Relaxed structures from a DFT study of Co at the coincidence interface of Cu(001) with TiN(001)

They can include metastable forms and reference structures, such as a clean host or a free molecule. Learned potentials proposed many of the starting structures, and made any amorphous part.

A periodic cell (CoCu104N36Ti36, net moment 2 μB), relaxed in r2SCAN with the first 31 atoms held:
177
Lattice="-7.5849 5.0566 0 -5.0566 -7.5849 0 3.7924 -2.5283 23.6599" pbc="T T T"
Ti -2.956 -7.203 19.231
Ti -5.434 -5.484 19.231
N -3.381 -5.057 19.236
Ti -1.305 -4.626 19.229
Ti -8.009 -3.838 19.235
Ti -3.754 -2.96 19.229
N -1.678 -2.529 19.236
Ti 0.374 -2.102 19.231
N 2.525 -1.682 19.234
Ti -2.104 -0.383 19.231
N -0.001 -0.001 19.191
Ti -4.635 1.309 19.235
N -2.529 1.681 19.234
N -0.866 -6.723 19.313
N 0.861 -4.191 19.315
N -5.921 -3.395 19.315
Ti -6.322 -1.265 19.269
N -4.193 -0.863 19.313
Cu -1.182 -6.408 21.412
Cu 1.172 -3.877 21.412
Cu -6.232 -3.709 21.412
Cu -3.877 -1.178 21.412
Cu -6.346 -6.317 21.674
Cu -3.788 -6.297 21.678
Cu -1.272 -1.289 21.678
Cu 1.286 -1.269 21.674
Cu -1.25 -8.886 21.751
Cu -3.756 -3.778 21.751
Cu -1.303 -3.808 21.751
Cu -3.809 1.3 21.751
Cu -6.322 -1.265 21.855
Cu -5.066 -6.33 1.549
Cu -10.116 -3.801 1.54
Cu -7.591 -3.792 1.54
Cu -5.052 1.256 1.54
Cu -2.528 1.265 1.54
Cu -7.576 3.794 1.548
Cu -5.05 -3.805 1.563
Cu -2.529 -3.797 1.559
Cu -10.101 -1.261 1.565
Cu -7.585 -1.28 1.556
Cu -5.059 -1.257 1.556
Cu -2.541 -1.275 1.565
Cu -7.592 1.269 1.564
Cu -6.329 -5.062 3.328
Cu -11.37 -2.532 3.34
Cu -8.856 -2.546 3.348
Cu -6.324 -2.537 3.342
Cu -1.263 -2.528 3.348
Cu -6.319 -0.003 3.343
Cu -3.786 0.007 3.348
Cu -1.27 -0.007 3.336
Cu -6.313 2.525 3.328
Cu -3.793 2.524 3.33
Cu -3.793 -5.069 3.35
Cu -3.796 -2.532 3.352
Cu -8.845 -0.008 3.354
Cu -5.074 -6.326 5.112
Cu -10.113 -3.827 5.143
Cu -7.591 -3.824 5.133
Cu -5.079 -3.811 5.12
Cu -2.528 -3.799 5.125
Cu -10.121 -1.286 5.146
Cu -7.584 -1.28 5.123
Cu -5.057 -1.265 5.117
Cu -2.518 -1.257 5.139
Cu 0.017 -1.27 5.113
Cu -7.563 1.271 5.12
Cu -5.051 1.283 5.129
Cu -2.527 1.283 5.137
Cu -3.817 -7.654 6.908
Cu -3.859 -5.089 6.895
Cu -8.842 -2.592 6.887
Cu -6.32 -2.557 6.901
Cu -3.806 -2.555 6.872
Cu -1.199 -2.509 6.896
Cu -8.832 0.013 6.874
Cu -6.31 0.017 6.897
Cu -3.801 0.04 6.879
Cu -1.238 0.057 6.904
Cu -6.359 -5.063 6.997
Cu -6.286 2.52 7
Cu -3.796 2.506 7.039
Cu -2.538 -6.424 8.49
Cu -2.53 -3.797 8.549
Cu -2.51 -1.163 8.489
Cu -5.051 -1.37 8.636
Cu -7.569 -1.181 8.622
Cu -7.599 -3.701 8.714
Cu -5.093 -6.351 8.772
Cu -5.038 -3.864 8.816
Cu 0.042 -1.258 8.771
Co -5.048 1.135 8.772
Cu -7.602 1.304 8.821
Cu -10.045 -4.002 9.148
Cu -2.591 1.467 9.184
Cu -3.377 -5.172 10.271
Cu -1.678 -2.426 10.269
Cu -6.342 -2.515 10.423
Cu -8.896 -2.024 10.386
Cu -3.717 -0.517 10.398
Cu -6.31 -0.082 10.463
Cu -3.776 -7.519 10.562
Cu -1.251 -0.086 10.567
Cu 0.656 -2.367 10.947
Cu -5.704 -5.233 10.953
Cu -1.09 -4.656 10.985
Cu -3.969 -2.941 10.98
Cu -8.03 -4.17 11.051
Cu -4.625 1.605 11.082
Ti -1.696 -2.482 12.949
Ti -5.055 -7.585 12.989
N -2.964 -7.169 12.973
N -5.489 -5.469 12.979
Ti -3.365 -5.097 12.954
N -1.257 -4.641 12.981
Ti -10.125 -4.133 13.004
N -8.018 -3.793 13.012
Ti -5.915 -3.347 13.016
N -3.804 -2.943 12.978
N 0.432 -2.118 12.975
Ti -8.375 -1.679 12.976
N -6.322 -1.263 13.014
Ti -4.271 -0.847 12.981
N -2.093 -0.415 12.971
Ti -6.735 0.823 13.024
N -4.625 1.266 13.028
Ti -2.512 1.607 13.003
N -3.371 -5.056 15.016
N -10.117 -4.209 15.035
N -1.69 -2.528 15.014
N -8.427 -1.682 15.049
N -4.218 -0.846 15.049
N -0.002 -0.001 15.024
N -2.526 1.682 15.034
Ti -2.94 -7.151 15.082
Ti -5.474 -5.473 15.064
Ti -1.276 -4.631 15.063
Ti -8.01 -3.798 15.07
N -5.9 -3.372 15.058
Ti -3.787 -2.954 15.061
Ti 0.415 -2.11 15.064
Ti -6.324 -1.263 15.116
Ti -2.118 -0.432 15.082
N -6.745 0.844 15.061
Ti -4.632 1.272 15.073
Ti -2.534 -9.262 17.158
N -2.948 -7.164 17.192
Ti -0.838 -6.74 17.187
N -5.475 -5.476 17.184
Ti -3.366 -5.066 17.157
N -1.265 -4.634 17.188
Ti 0.841 -4.221 17.183
N -8.004 -3.792 17.197
Ti -5.901 -3.364 17.183
N -3.795 -2.951 17.187
Ti -1.694 -2.519 17.157
N 0.416 -2.109 17.184
N -6.322 -1.264 17.236
Ti -4.221 -0.846 17.187
N -2.111 -0.421 17.191
Ti -0.001 -0.001 17.154
N -4.64 1.264 17.198
Ti -2.525 1.676 17.159
Cu -2.514 -7.563 23.396
Cu 0.003 -7.612 23.434
Cu -2.507 -5.088 23.437
Cu -0.027 -5.062 23.432
Cu -7.552 -5.036 23.433
Cu -5.081 -5.044 23.396
Cu 2.493 -2.554 23.433
Cu -5.033 -2.527 23.433
Cu -2.552 -2.502 23.438
Cu 0.022 -2.546 23.396
Cu -5.061 0.022 23.434
Cu -2.546 -0.028 23.395
Cu -0.002 -0.002 23.42

A periodic cell (CoCu104N36Ti36, net moment 2 μB), relaxed in r2SCAN with the first 31 atoms held:
177
Lattice="-7.5849 5.0566 0 -5.0566 -7.5849 0 3.7924 -2.5283 23.6599" pbc="T T T"
Ti -2.956 -7.203 19.231
Ti -5.434 -5.484 19.231
N -3.381 -5.057 19.236
Ti -1.305 -4.626 19.229
Ti -8.009 -3.838 19.235
Ti -3.754 -2.96 19.229
N -1.678 -2.529 19.236
Ti 0.374 -2.102 19.231
N 2.525 -1.682 19.234
Ti -2.104 -0.383 19.231
N -0.001 -0.001 19.191
Ti -4.635 1.309 19.235
N -2.529 1.681 19.234
N -0.866 -6.723 19.313
N 0.861 -4.191 19.315
N -5.921 -3.395 19.315
Ti -6.322 -1.265 19.269
N -4.193 -0.863 19.313
Cu -1.182 -6.408 21.412
Cu 1.172 -3.877 21.412
Cu -6.232 -3.709 21.412
Cu -3.877 -1.178 21.412
Cu -6.346 -6.317 21.674
Cu -3.788 -6.297 21.678
Cu -1.272 -1.289 21.678
Cu 1.286 -1.269 21.674
Cu -1.25 -8.886 21.751
Cu -3.756 -3.778 21.751
Cu -1.303 -3.808 21.751
Cu -3.809 1.3 21.751
Cu -6.322 -1.265 21.855
Cu -5.065 -6.332 1.55
Cu -10.115 -3.803 1.541
Cu -7.59 -3.794 1.541
Cu -5.052 1.254 1.542
Cu -2.526 1.264 1.541
Cu -7.574 3.792 1.549
Cu -5.049 -3.807 1.564
Cu -2.528 -3.799 1.56
Cu -10.101 -1.263 1.565
Cu -7.584 -1.282 1.557
Cu -5.057 -1.258 1.557
Cu -2.539 -1.277 1.566
Cu -7.591 1.267 1.565
Cu -6.326 -5.065 3.33
Cu -11.369 -2.534 3.341
Cu -8.856 -2.549 3.35
Cu -6.322 -2.539 3.342
Cu -6.319 -0.006 3.344
Cu -3.784 0.004 3.348
Cu -1.267 -0.011 3.338
Cu -6.311 2.522 3.33
Cu -3.791 2.521 3.331
Cu -3.791 -5.073 3.352
Cu -3.794 -2.535 3.353
Cu -1.261 -2.53 3.351
Cu -8.844 -0.011 3.355
Cu -5.07 -6.332 5.117
Cu -10.109 -3.83 5.145
Cu -7.589 -3.824 5.132
Cu -5.076 -3.815 5.121
Cu -2.525 -3.804 5.126
Cu -7.587 -1.286 5.126
Cu -5.055 -1.266 5.119
Cu -2.515 -1.26 5.143
Cu 0.022 -1.274 5.116
Cu -7.56 1.267 5.123
Cu -5.049 1.277 5.13
Cu -2.524 1.281 5.137
Cu -10.12 -1.292 5.15
Cu -3.813 -7.666 6.919
Cu -3.855 -5.092 6.899
Cu -8.844 -2.599 6.903
Cu -6.318 -2.559 6.896
Cu -3.802 -2.559 6.873
Cu -1.193 -2.511 6.899
Cu -8.831 0.01 6.876
Cu -6.317 0.005 6.897
Cu -3.795 0.033 6.878
Cu -1.238 0.056 6.908
Cu -6.351 -5.065 6.997
Cu -6.277 2.511 7.004
Cu -3.782 2.508 7.028
Cu -2.544 -6.43 8.498
Cu -2.52 -3.801 8.549
Cu -2.512 -1.167 8.495
Cu -5.055 -1.375 8.63
Cu -7.578 -1.182 8.628
Cu -7.575 -3.698 8.717
Cu -5.036 1.13 8.71
Cu -5.097 -6.35 8.778
Cu -5.031 -3.861 8.821
Cu 0.04 -1.253 8.773
Cu -7.591 1.313 8.83
Co -10.034 -4.012 9.168
Cu -2.599 1.477 9.187
Cu -3.375 -5.162 10.276
Cu -1.679 -2.427 10.272
Cu -6.339 -2.493 10.432
Cu -8.903 -2.015 10.395
Cu -3.735 -0.503 10.39
Cu -6.296 -0.059 10.436
Cu -3.782 -7.505 10.579
Cu -1.267 -0.081 10.569
Cu -5.707 -5.231 10.954
Cu -1.078 -4.653 10.986
Cu -3.972 -2.929 10.982
Cu 0.646 -2.341 10.961
Cu -4.632 1.639 11.045
Cu -8.03 -4.153 11.053
N -2.967 -7.165 12.973
N -5.49 -5.466 12.98
Ti -3.367 -5.096 12.955
N -1.256 -4.639 12.981
Ti -10.127 -4.13 12.993
N -8.017 -3.789 13.013
Ti -5.915 -3.345 13.017
N -3.803 -2.942 12.98
Ti -1.691 -2.487 12.954
N 0.43 -2.115 12.981
Ti -8.376 -1.676 12.98
N -6.322 -1.262 13.017
Ti -4.266 -0.846 12.978
N -2.094 -0.415 12.972
Ti -0.006 0.004 12.993
Ti -6.729 0.82 13.02
N -4.626 1.266 13.009
Ti -2.519 1.61 12.998
N -3.371 -5.055 15.016
N -10.117 -4.209 15.032
N -1.689 -2.528 15.016
N -8.427 -1.681 15.049
N -4.218 -0.844 15.048
N -0.002 0.001 15.024
N -2.528 1.683 15.032
Ti -2.941 -7.152 15.082
Ti -5.477 -5.47 15.065
Ti -1.274 -4.631 15.064
Ti -8.014 -3.797 15.069
N -5.902 -3.371 15.059
Ti -3.787 -2.951 15.063
Ti 0.419 -2.109 15.063
Ti -6.321 -1.264 15.116
Ti -2.12 -0.431 15.082
N -6.743 0.844 15.059
Ti -4.633 1.273 15.069
Ti -2.534 -9.263 17.158
N -2.949 -7.164 17.192
Ti -0.838 -6.74 17.187
N -5.476 -5.476 17.184
Ti -3.367 -5.064 17.157
N -1.264 -4.633 17.188
Ti 0.841 -4.22 17.182
N -8.005 -3.791 17.197
Ti -5.9 -3.364 17.184
N -3.795 -2.95 17.188
Ti -1.694 -2.52 17.157
N 0.416 -2.109 17.184
N -6.322 -1.264 17.236
Ti -4.221 -0.845 17.187
N -2.111 -0.421 17.192
Ti -0.001 0 17.154
N -4.64 1.264 17.196
Ti -2.526 1.677 17.158
Cu -2.513 -7.563 23.396
Cu 0.003 -7.613 23.434
Cu -2.507 -5.089 23.438
Cu -0.027 -5.063 23.433
Cu -7.552 -5.037 23.434
Cu -5.08 -5.045 23.396
Cu 2.493 -2.555 23.433
Cu -5.032 -2.528 23.433
Cu -2.551 -2.503 23.439
Cu 0.023 -2.546 23.397
Cu -5.06 0.021 23.435
Cu -2.545 -0.028 23.395
Cu -0.001 -0.003 23.421

A slab (CoCu104N36Ti36, net moment 2 μB), relaxed in r2SCAN with the first 31 atoms held:
177
Lattice="-7.5849 5.0566 0 -5.0566 -7.5849 0 0 0 35.75" pbc="T T F"
Ti -5.434 -5.484 12.796
N -3.381 -5.057 12.801
Ti -8.009 -3.838 12.8
Ti -3.754 -2.96 12.795
Ti -10.541 -2.147 12.797
Ti -6.322 -1.265 12.835
Ti -2.104 -0.383 12.797
N -0.001 -0.001 12.756
Ti -8.89 0.43 12.795
Ti -4.635 1.309 12.8
N -2.529 1.681 12.799
N -9.263 2.527 12.801
Ti -7.211 2.954 12.796
N -5.06 3.374 12.799
N -5.921 -3.395 12.881
N -8.451 -1.667 12.879
N -4.193 -0.863 12.879
N -6.724 0.865 12.881
Cu -6.232 -3.709 14.977
Cu -8.767 -1.352 14.977
Cu -3.877 -1.178 14.977
Cu -6.413 1.179 14.977
Cu -6.346 -6.317 15.24
Cu -1.272 -1.289 15.243
Cu -11.373 -1.241 15.243
Cu -6.299 3.787 15.24
Cu -8.835 -3.83 15.317
Cu -3.756 -3.778 15.316
Cu -8.888 1.248 15.316
Cu -3.809 1.3 15.317
Cu -6.322 -1.265 15.42
N -5.481 -5.482 6.497
N -8.009 -3.794 6.499
N -3.797 -2.953 6.499
N -10.537 -2.11 6.498
N -6.323 -1.267 6.511
N -2.108 -0.426 6.498
N -8.849 0.418 6.499
N -4.637 1.259 6.5
N -7.165 2.947 6.498
Ti -1.691 -2.533 6.649
Ti -10.954 -0.003 6.649
Ti -0.002 -0.004 6.64
Ti -2.531 1.685 6.649
Ti -5.058 3.364 6.649
Ti -5.9 -3.37 6.661
Ti -8.425 -1.692 6.661
Ti -4.221 -0.844 6.662
Ti -6.746 0.835 6.662
N -5.9 -3.371 8.629
N -1.69 -2.531 8.605
N -8.427 -1.69 8.629
N -4.219 -0.845 8.629
N -10.956 -0.004 8.605
N -0.002 -0.003 8.594
N -6.746 0.837 8.629
N -2.53 1.684 8.606
N -5.059 3.366 8.606
Ti -5.479 -5.476 8.655
Ti -8.006 -3.794 8.66
Ti -3.796 -2.95 8.66
Ti -10.532 -2.112 8.656
Ti -6.323 -1.267 8.675
Ti -2.114 -0.423 8.656
Ti -8.85 0.415 8.66
Ti -4.64 1.26 8.66
Ti -7.167 2.942 8.656
Ti -5.904 -3.373 10.73
Ti -1.688 -2.527 10.706
Ti -8.428 -1.687 10.732
Ti -4.217 -0.845 10.731
Ti -10.957 -0.006 10.706
Ti -0.002 -0.002 10.709
Ti -6.742 0.839 10.73
Ti -2.529 1.684 10.707
Ti -5.06 3.368 10.707
N -5.477 -5.479 10.764
N -8.006 -3.792 10.775
N -3.797 -2.95 10.773
N -10.535 -2.112 10.765
N -6.323 -1.266 10.804
N -2.111 -0.421 10.765
N -8.849 0.418 10.774
N -4.639 1.26 10.776
N -7.169 2.947 10.764
Cu -7.554 -5.035 16.999
Cu -5.082 -5.043 16.962
Cu -7.584 -2.554 16.998
Cu -10.1 -2.506 16.962
Cu -5.034 -2.526 16.999
Cu -2.552 -2.497 17.001
Cu -10.093 -0.032 17.002
Cu -7.612 -0.004 16.998
Cu -5.062 0.024 17.001
Cu -2.546 -0.024 16.963
Cu -0.003 -0.001 16.988
Cu -7.563 2.513 16.961
Cu -5.091 2.505 17.001
Cu -6.326 -6.327 18.77
Cu -8.862 -3.797 18.777
Cu -6.314 -3.789 18.788
Cu -3.792 -3.805 18.776
Cu -11.385 -1.262 18.768
Cu -8.847 -1.276 18.787
Cu -6.324 -1.265 18.783
Cu -3.798 -1.255 18.79
Cu -1.26 -1.269 18.771
Cu -8.854 1.277 18.777
Cu -6.335 1.26 18.79
Cu -3.782 1.268 18.779
Cu -6.32 3.798 18.77
Cu -7.584 -5.054 20.572
Cu -5.06 -5.064 20.568
Cu -10.123 -2.525 20.569
Cu -7.59 -2.535 20.576
Cu -5.053 -2.532 20.572
Cu -2.534 -2.529 20.572
Cu -10.114 -0.003 20.567
Cu -7.597 -0.001 20.573
Cu -5.059 0.006 20.57
Cu -2.522 -0.003 20.57
Cu 0 0.001 20.567
Cu -7.585 2.535 20.573
Cu -5.061 2.528 20.571
Cu -6.324 -1.264 22.345
Cu -6.32 -6.322 22.363
Cu -8.857 -3.792 22.354
Cu -6.319 -3.795 22.359
Cu -3.794 -3.8 22.36
Cu -11.381 -1.263 22.363
Cu -8.857 -1.266 22.363
Cu -3.795 -1.264 22.354
Cu -1.264 -1.264 22.357
Cu -8.856 1.266 22.355
Cu -6.326 1.265 22.355
Cu -3.79 1.263 22.35
Cu -6.324 3.797 22.364
Cu -7.592 -5.055 24.141
Cu -7.584 -2.529 24.14
Cu -5.057 -2.524 24.14
Cu -2.531 -2.525 24.147
Cu -7.588 0 24.141
Cu -5.059 0 24.14
Cu -2.531 -0.001 24.144
Cu -7.593 2.525 24.148
Cu -5.061 2.523 24.141
Cu -5.059 -5.058 24.157
Cu -10.116 -2.528 24.156
Cu -10.114 0.002 24.155
Cu -0.004 -0.001 24.157
Cu -6.322 -6.313 25.946
Cu -8.857 -3.79 25.938
Cu -6.319 -3.796 25.934
Cu -3.801 -3.795 25.947
Cu -11.381 -1.263 25.949
Cu -8.846 -1.266 25.942
Cu -6.319 -1.264 25.934
Cu -3.793 -1.26 25.94
Cu -8.861 1.259 25.949
Cu -6.328 1.26 25.937
Cu -3.796 1.265 25.936
Cu -6.326 3.789 25.942
Cu -1.264 -1.259 25.95
Cu -7.612 -5.049 27.678
Cu -10.08 -2.559 27.697
Cu -7.565 -2.538 27.672
Cu -5.059 -2.508 27.678
Cu -2.539 -2.518 27.68
Cu -10.091 0.023 27.714
Cu -7.575 -0.009 27.675
Cu -5.057 0.006 27.672
Cu -2.535 0.011 27.68
Cu -0.024 -0.027 27.712
Cu -7.596 2.512 27.677
Cu -5.072 2.517 27.671
Co -5.097 -5.021 27.752
Cu -11.355 -1.292 29.256

A slab (CoCu104N36Ti36, net moment 2 μB), relaxed in r2SCAN with the first 31 atoms held:
177
Lattice="-7.5849 5.0566 0 -5.0566 -7.5849 0 0 0 35.75" pbc="T T F"
Ti -5.434 -5.484 12.796
N -3.381 -5.057 12.801
Ti -8.009 -3.838 12.8
Ti -3.754 -2.96 12.795
Ti -10.541 -2.147 12.797
Ti -6.322 -1.265 12.835
Ti -2.104 -0.383 12.797
N -0.001 -0.001 12.756
Ti -8.89 0.43 12.795
Ti -4.635 1.309 12.8
N -2.529 1.681 12.799
N -9.263 2.527 12.801
Ti -7.211 2.954 12.796
N -5.06 3.374 12.799
N -5.921 -3.395 12.881
N -8.451 -1.667 12.879
N -4.193 -0.863 12.879
N -6.724 0.865 12.881
Cu -6.232 -3.709 14.977
Cu -8.767 -1.352 14.977
Cu -3.877 -1.178 14.977
Cu -6.413 1.179 14.977
Cu -6.346 -6.317 15.24
Cu -1.272 -1.289 15.243
Cu -11.373 -1.241 15.243
Cu -6.299 3.787 15.24
Cu -8.835 -3.83 15.317
Cu -3.756 -3.778 15.316
Cu -8.888 1.248 15.316
Cu -3.809 1.3 15.317
Cu -6.322 -1.265 15.42
N -5.481 -5.48 6.498
N -8.008 -3.792 6.499
N -3.796 -2.951 6.499
N -10.537 -2.108 6.498
N -6.323 -1.266 6.51
N -2.108 -0.424 6.498
N -8.849 0.42 6.499
N -4.637 1.261 6.5
N -7.164 2.949 6.497
Ti -1.691 -2.53 6.649
Ti -10.955 -0.001 6.649
Ti -0.002 -0.001 6.64
Ti -2.531 1.688 6.649
Ti -5.058 3.367 6.649
Ti -5.899 -3.368 6.661
Ti -8.425 -1.689 6.661
Ti -4.22 -0.842 6.661
Ti -6.746 0.838 6.661
N -5.9 -3.369 8.628
N -1.689 -2.529 8.605
N -8.426 -1.688 8.629
N -4.219 -0.843 8.629
N -10.956 -0.002 8.605
N -0.002 -0.001 8.594
N -6.745 0.838 8.628
N -2.53 1.686 8.606
N -5.059 3.368 8.606
Ti -5.478 -5.475 8.655
Ti -8.005 -3.792 8.66
Ti -3.796 -2.948 8.66
Ti -10.532 -2.11 8.656
Ti -6.323 -1.266 8.674
Ti -2.114 -0.421 8.656
Ti -8.85 0.417 8.66
Ti -4.64 1.262 8.66
Ti -7.167 2.944 8.655
Ti -5.904 -3.371 10.73
Ti -1.688 -2.526 10.706
Ti -8.428 -1.686 10.731
Ti -4.217 -0.844 10.731
Ti -10.957 -0.005 10.706
Ti -0.002 -0.001 10.709
Ti -6.742 0.841 10.73
Ti -2.529 1.685 10.707
Ti -5.06 3.369 10.707
N -5.477 -5.478 10.764
N -8.006 -3.791 10.775
N -3.797 -2.949 10.773
N -10.535 -2.111 10.765
N -6.323 -1.265 10.804
N -2.111 -0.42 10.765
N -8.849 0.419 10.773
N -4.639 1.261 10.776
N -7.169 2.948 10.764
Cu -7.554 -5.035 16.999
Cu -5.082 -5.043 16.962
Cu -7.584 -2.554 16.998
Cu -10.1 -2.506 16.962
Cu -5.034 -2.526 16.999
Cu -2.551 -2.497 17.001
Cu -10.094 -0.032 17.002
Cu -7.612 -0.003 16.999
Cu -5.061 0.024 17.001
Cu -2.545 -0.024 16.963
Cu -0.002 -0.001 16.988
Cu -7.563 2.513 16.961
Cu -5.091 2.505 17.001
Cu -6.325 -6.327 18.77
Cu -8.862 -3.797 18.777
Cu -6.313 -3.789 18.788
Cu -3.791 -3.805 18.776
Cu -11.385 -1.262 18.768
Cu -8.846 -1.276 18.787
Cu -6.323 -1.266 18.783
Cu -3.798 -1.255 18.79
Cu -1.26 -1.269 18.771
Cu -8.854 1.276 18.777
Cu -6.335 1.26 18.79
Cu -3.782 1.268 18.779
Cu -6.32 3.798 18.77
Cu -7.583 -5.054 20.573
Cu -5.059 -5.064 20.569
Cu -10.122 -2.524 20.569
Cu -7.589 -2.535 20.575
Cu -5.053 -2.533 20.573
Cu -2.534 -2.529 20.573
Cu -10.113 -0.005 20.568
Cu -7.596 0 20.573
Cu -5.059 0.006 20.569
Cu -2.522 -0.003 20.57
Cu 0 0.001 20.568
Cu -7.584 2.535 20.572
Cu -5.061 2.528 20.571
Cu -6.325 -1.264 22.345
Cu -6.32 -6.322 22.363
Cu -8.856 -3.792 22.354
Cu -6.319 -3.794 22.359
Cu -3.793 -3.801 22.359
Cu -11.381 -1.264 22.364
Cu -8.854 -1.268 22.365
Cu -3.796 -1.263 22.354
Cu -1.263 -1.264 22.358
Cu -8.854 1.265 22.355
Cu -6.325 1.265 22.355
Cu -3.79 1.264 22.351
Cu -6.323 3.796 22.363
Cu -7.591 -5.053 24.146
Cu -7.582 -2.533 24.144
Cu -5.058 -2.526 24.141
Cu -2.531 -2.525 24.144
Cu -7.586 -0.002 24.145
Cu -5.058 -0.001 24.14
Cu -2.533 -0.001 24.144
Cu -7.589 2.526 24.146
Cu -5.058 2.525 24.142
Cu -5.06 -5.055 24.156
Cu -10.114 -2.531 24.155
Cu -10.114 0.001 24.153
Cu -0.004 -0.002 24.157
Cu -6.326 -6.32 25.942
Cu -8.858 -3.79 25.948
Cu -6.318 -3.797 25.947
Cu -3.796 -3.791 25.945
Cu -11.379 -1.263 25.941
Cu -8.847 -1.267 25.942
Cu -6.321 -1.265 25.937
Cu -3.793 -1.263 25.94
Cu -1.262 -1.261 25.945
Cu -8.855 1.259 25.944
Cu -6.326 1.26 25.936
Cu -3.796 1.264 25.939
Cu -6.322 3.792 25.944
Cu -7.605 -5.06 27.676
Cu -5.09 -5.03 27.707
Cu -10.083 -2.548 27.709
Cu -7.572 -2.538 27.682
Cu -5.057 -2.511 27.679
Cu -2.524 -2.52 27.678
Cu -10.095 0.029 27.713
Co -7.574 -0.006 27.706
Cu -5.052 0 27.68
Cu -2.537 0 27.677
Cu -0.024 -0.024 27.704
Cu -7.59 2.52 27.683
Cu -5.072 2.512 27.677
Cu -11.384 -1.264 29.242
